Relaxed structures: I4/mmm MoSi2(001) on Cmce Ba5Sb4(001)

8 cells of MoSi2(001) on 1 of Ba5Sb4(001), with [1-10] along [010]; the film is strained by +0.2% and −1.5% in the plane and +0.5% along its normal. The learned potential PET-MAD placed the film on the substrate, for up to three pairs of terminations. DFT then relaxed up to 6 Å on each side of the interface, with the rest of the substrate held and the rest of the film rigid, and the same atoms of each slab alone.

The interface (25 Ba, 24 Mo, 20 Sb and 48 Si atoms), relaxed in r2SCAN+rVV10:
117
Lattice="9.0642 0 0 -4.5321 8.9062 0 0 0 46.08" pbc="T T F"
Ba 5.839 2.749 6.546
Ba 1.309 6.173 6.539
Sb 3.596 0.01 6.928
Ba 0.122 0.006 7.784
Sb -0.19 3.468 7.802
Sb 4.34 5.451 7.797
Sb 5.645 0.003 8.952
Ba 2.875 2.602 9.383
Ba -1.652 6.309 9.378
Ba 7.499 2.565 10.902
Ba 2.969 6.341 10.9
Sb 1.024 0 11.343
Ba 4.532 0 12.373
Sb 4.532 3.538 12.373
Sb 0 5.368 12.373
Sb 8.041 0 13.402
Ba 1.54 2.603 13.883
Ba -2.992 6.304 13.883
Ba 6.072 2.603 15.415
Ba 1.54 6.304 15.415
Sb 3.509 0 15.896
Ba 0 0 16.926
Sb 0 3.538 16.926
Sb 4.532 5.368 16.926
Sb 5.556 0 17.955
Ba 2.992 2.603 18.437
Ba -1.54 6.304 18.437
Ba 7.524 2.603 19.968
Ba 2.992 6.304 19.968
Sb 1.024 0 20.45
Ba 4.532 0 21.479
Sb 4.532 3.538 21.479
Sb 0 5.368 21.479
Sb 8.041 0 22.509
Ba 1.534 2.541 22.971
Ba -2.988 6.364 22.964
Ba 6.201 2.493 24.505
Ba 1.672 6.403 24.503
Sb -1.06 8.889 24.567
Sb 0.042 3.53 26.31
Sb 4.588 5.341 26.36
Ba 0.34 0.012 26.544
Ba 3.218 2.385 26.926
Ba -1.303 6.473 26.931
Sb 1.351 8.828 27.649
Si -0.858 4.247 29.2
Si 3.667 4.518 29.234
Si 1.116 2.115 29.252
Si 5.796 2.14 29.328
Si 1.244 6.622 29.332
Si 5.644 6.647 29.28
Si -1.029 8.832 29.323
Si 3.417 8.847 29.422
Mo 3.538 2.167 30.548
Mo -1.003 6.593 30.548
Mo -1.058 2.147 30.595
Mo 1.304 4.353 30.554
Mo 5.832 4.417 30.563
Mo 3.472 6.628 30.606
Mo -3.309 8.832 30.612
Mo 1.23 8.834 30.606
Si 1.261 2.149 31.828
Si -0.966 4.394 31.824
Si 3.566 4.372 31.83
Si -3.276 6.617 31.84
Si -1.055 8.832 31.845
Si 5.752 2.17 31.863
Si 1.217 6.594 31.864
Si 3.512 8.84 31.901
Si -1.019 2.166 33.175
Si 3.506 2.153 33.16
Si 1.257 4.367 33.157
Si 5.789 4.394 33.16
Si -1.026 6.61 33.162
Si 3.509 6.602 33.175
Si -3.286 8.838 33.165
Si 1.236 8.836 33.181
Mo 1.245 2.156 34.479
Mo 5.777 2.156 34.479
Mo -1.021 4.383 34.479
Mo 3.511 4.383 34.479
Mo -3.287 6.609 34.479
Mo 1.245 6.609 34.479
Mo -1.021 8.836 34.479
Mo 3.511 8.836 34.479
Si -1.021 2.156 35.755
Si 3.511 2.156 35.755
Si 1.245 4.382 35.755
Si 5.777 4.382 35.755
Si -1.021 6.609 35.755
Si 3.511 6.609 35.755
Si -3.287 8.835 35.755
Si 1.245 8.835 35.755
Si 1.248 2.155 37.062
Si 5.78 2.155 37.062
Si -1.018 4.382 37.062
Si 3.514 4.382 37.062
Si -3.284 6.608 37.062
Si 1.248 6.608 37.062
Si -1.018 8.835 37.062
Si 3.514 8.835 37.062
Mo -1.02 2.155 38.317
Mo 3.513 2.155 38.317
Mo 1.247 4.382 38.317
Mo 5.779 4.382 38.317
Mo -1.02 6.608 38.317
Mo 3.513 6.608 38.317
Mo -3.286 8.835 38.317
Mo 1.247 8.835 38.317
Si 1.249 2.154 39.571
Si 5.781 2.154 39.571
Si -1.017 4.381 39.571
Si 3.515 4.381 39.571
Si -3.283 6.607 39.571
Si 1.249 6.607 39.571
Si -1.017 8.834 39.571
Si 3.515 8.834 39.571

The strained slab of I4/mmm MoSi2(001) alone (24 Mo and 48 Si atoms), relaxed in r2SCAN+rVV10:
72
Lattice="9.0642 0 0 -4.5321 8.9062 0 0 0 24" pbc="T T F"
Si 1.191 2.138 6.894
Si 5.723 2.139 6.894
Si -1.075 4.365 6.894
Si 3.457 4.365 6.894
Si -3.341 6.591 6.894
Si 1.191 6.591 6.894
Si -1.075 8.818 6.894
Si 3.457 8.818 6.894
Mo -1.075 2.138 8.107
Mo 3.458 2.138 8.107
Mo 1.192 4.365 8.107
Mo 5.724 4.365 8.107
Mo -1.075 6.591 8.107
Mo 3.457 6.591 8.107
Mo -3.341 8.818 8.107
Mo 1.191 8.818 8.107
Si 1.192 2.139 9.39
Si 5.724 2.139 9.39
Si -1.074 4.365 9.39
Si 3.458 4.365 9.39
Si -3.34 6.592 9.39
Si 1.192 6.592 9.39
Si -1.074 8.818 9.39
Si 3.458 8.818 9.39
Si -1.073 2.139 10.688
Si 3.459 2.139 10.688
Si 1.193 4.365 10.688
Si 5.725 4.365 10.688
Si -1.073 6.592 10.688
Si 3.459 6.592 10.688
Si -3.339 8.818 10.688
Si 1.193 8.818 10.688
Mo 1.194 2.139 12.003
Mo 5.726 2.139 12.003
Mo -1.073 4.365 12.003
Mo 3.46 4.365 12.003
Mo -3.339 6.592 12.003
Mo 1.194 6.592 12.003
Mo -1.073 8.818 12.003
Mo 3.46 8.818 12.003
Si -1.072 2.138 13.279
Si 3.46 2.138 13.279
Si 1.194 4.365 13.279
Si 5.726 4.365 13.279
Si -1.072 6.591 13.279
Si 3.46 6.591 13.279
Si -3.338 8.818 13.279
Si 1.194 8.818 13.279
Si 1.196 2.138 14.586
Si 5.728 2.138 14.586
Si -1.07 4.364 14.586
Si 3.462 4.364 14.586
Si -3.336 6.591 14.586
Si 1.196 6.591 14.586
Si -1.07 8.817 14.586
Si 3.462 8.817 14.586
Mo -1.071 2.138 15.841
Mo 3.461 2.138 15.841
Mo 1.195 4.364 15.841
Mo 5.727 4.364 15.841
Mo -1.071 6.591 15.841
Mo 3.461 6.591 15.841
Mo -3.337 8.817 15.841
Mo 1.195 8.817 15.841
Si 1.198 2.137 17.095
Si 5.73 2.137 17.095
Si -1.068 4.364 17.095
Si 3.464 4.364 17.095
Si -3.334 6.59 17.095
Si 1.198 6.59 17.095
Si -1.068 8.816 17.095
Si 3.464 8.816 17.095
